Relaxed structures: Fd-3m LaRu2(111) on P21/c MoO2(010)

1 cell of LaRu2(111) on 1 of MoO2(010), with [1-10] along [100]; the film is strained by +4.2% and +1.9% in the plane and −4.9% along its normal. The learned potential PET-MAD placed the film on the substrate, for up to three pairs of terminations. DFT then relaxed up to 6 Å on each side of the interface, with the rest of the substrate held and the rest of the film rigid, and the same atoms of each slab alone.

The interface (6 La, 10 Mo, 20 O and 12 Ru atoms), relaxed in r2SCAN+rVV10:
48
Lattice="5.5338 0 0 -2.6986 4.8711 0 0 0 38.4" pbc="T T F"
O 0.161 0.01 6.559
O -0.855 2.703 6.853
Mo 4.905 1.095 7.905
Mo -1.967 3.765 8.002
O 3.235 1.938 8.771
O 1.826 4.236 8.836
O 0.453 1.832 9.228
O -0.8 4.432 9.299
Mo 2.061 1.383 10.321
Mo 0.754 3.479 10.382
O 3.636 0.439 11.263
O 2.386 3.035 11.376
O 0.956 0.585 11.682
O -0.492 2.874 11.769
Mo 4.865 1.039 12.724
Mo -2.03 3.832 12.8
O 3.314 1.976 13.693
O 1.846 4.252 13.793
O 0.445 1.811 14.154
O -0.814 4.397 14.263
Mo 2.108 1.391 15.134
Mo 0.77 3.463 15.221
O 3.657 0.44 16.093
O 2.465 3.051 16.205
O 1.075 0.636 16.668
O -0.374 2.904 16.798
Mo 4.873 1.009 17.501
Mo -2.075 3.824 17.615
O 1.627 4.186 18.529
O 3.453 1.997 18.553
La 1.75 2.325 20.038
Ru 4.885 0.615 20.067
Ru -1.919 4.381 21.714
Ru -1.008 2.024 21.947
Ru 0.429 4.607 22.082
La 2.074 2.102 23.572
Ru -0.522 3.711 24.191
La 4.935 0.408 24.598
Ru 2.12 0.349 26.2
Ru 0.776 2.789 26.194
Ru 3.549 2.784 26.195
La 4.885 0.345 27.773
Ru 2.138 1.972 28.377
La -0.602 3.59 28.733
Ru 0.739 1.137 30.441
Ru 3.553 1.137 30.435
Ru 2.178 3.608 30.442
La -0.558 3.577 31.892

The strained slab of Fd-3m LaRu2(111) alone (6 La and 12 Ru atoms), relaxed in r2SCAN+rVV10:
18
Lattice="5.5338 0 0 -2.6986 4.8711 0 0 0 25.6" pbc="T T F"
Ru 4.903 0.3 7.024
La 2.159 1.924 7.005
Ru -0.594 2.058 8.634
Ru -1.813 4.26 8.629
Ru 0.694 4.266 8.633
La 2.165 1.9 10.362
Ru -0.571 3.514 10.982
La 4.926 0.256 11.345
Ru 2.154 0.246 12.957
Ru 0.811 2.686 12.951
Ru 3.584 2.682 12.953
La 4.92 0.243 14.531
Ru 2.172 1.869 15.135
La -0.567 3.488 15.49
Ru 0.774 1.034 17.198
Ru 3.588 1.034 17.192
Ru 2.213 3.505 17.2
La -0.524 3.475 18.65

The interface (6 La, 10 Mo, 20 O and 12 Ru atoms), relaxed in r2SCAN+rVV10:
48
Lattice="5.5338 0 0 -2.6986 4.8711 0 0 0 38.4" pbc="T T F"
O 0.161 0.01 7.07
O -0.855 2.703 7.364
Mo 4.905 1.095 8.416
Mo -1.967 3.765 8.513
O 3.235 1.938 9.282
O 1.826 4.236 9.347
O 0.453 1.832 9.739
O -0.8 4.432 9.81
Mo 2.061 1.383 10.832
Mo 0.754 3.479 10.893
O 3.636 0.439 11.774
O 2.386 3.035 11.887
O 0.956 0.585 12.193
O -0.492 2.874 12.28
Mo 4.865 1.039 13.235
Mo -2.03 3.832 13.311
O 3.294 1.978 14.186
O 1.831 4.244 14.284
O 0.419 1.809 14.687
O -0.823 4.409 14.781
Mo 2.101 1.423 15.641
Mo 0.78 3.469 15.729
O 3.701 0.488 16.518
O 2.504 3.09 16.694
O 1.118 0.694 17.248
O -0.337 2.967 17.366
Mo 4.811 0.989 17.961
Mo -2.002 3.881 18.248
O 3.369 1.952 18.954
O 1.614 4.272 18.963
La 1.2 2.163 19.638
Ru 2.462 4.793 20.728
Ru 3.898 2.272 20.948
Ru -0.509 4.589 21.241
La 1.144 2.444 22.739
Ru 3.889 0.837 22.967
La -1.685 4.099 23.721
Ru -0.375 1.658 25.217
Ru 2.398 1.654 25.216
Ru 1.055 4.093 25.222
La -1.722 4.104 26.889
Ru 1.013 2.485 27.228
La 3.756 0.865 27.869
Ru 0.988 1 29.573
Ru -0.235 3.229 29.577
Ru 2.269 3.229 29.57
La 3.735 0.882 31.216
Ru -1.755 4.116 31.203

The strained slab of Fd-3m LaRu2(111) alone (6 La and 12 Ru atoms), relaxed in r2SCAN+rVV10:
18
Lattice="5.5338 0 0 -2.6986 4.8711 0 0 0 25.6" pbc="T T F"
La 0.28 2.911 6.964
Ru 2.114 0.098 8.495
Ru 4.979 0.121 8.489
Ru 3.617 2.585 8.475
La 1.137 2.382 10.105
Ru 3.937 0.721 10.56
La -1.611 4.01 11.162
Ru -0.335 1.617 12.674
Ru 2.438 1.613 12.672
Ru 1.095 4.052 12.678
La -1.682 4.063 14.345
Ru 1.053 2.444 14.684
La 3.797 0.824 15.325
Ru 1.028 0.959 17.03
Ru -0.194 3.188 17.034
Ru 2.309 3.188 17.026
La 3.775 0.841 18.673
Ru -1.715 4.074 18.66
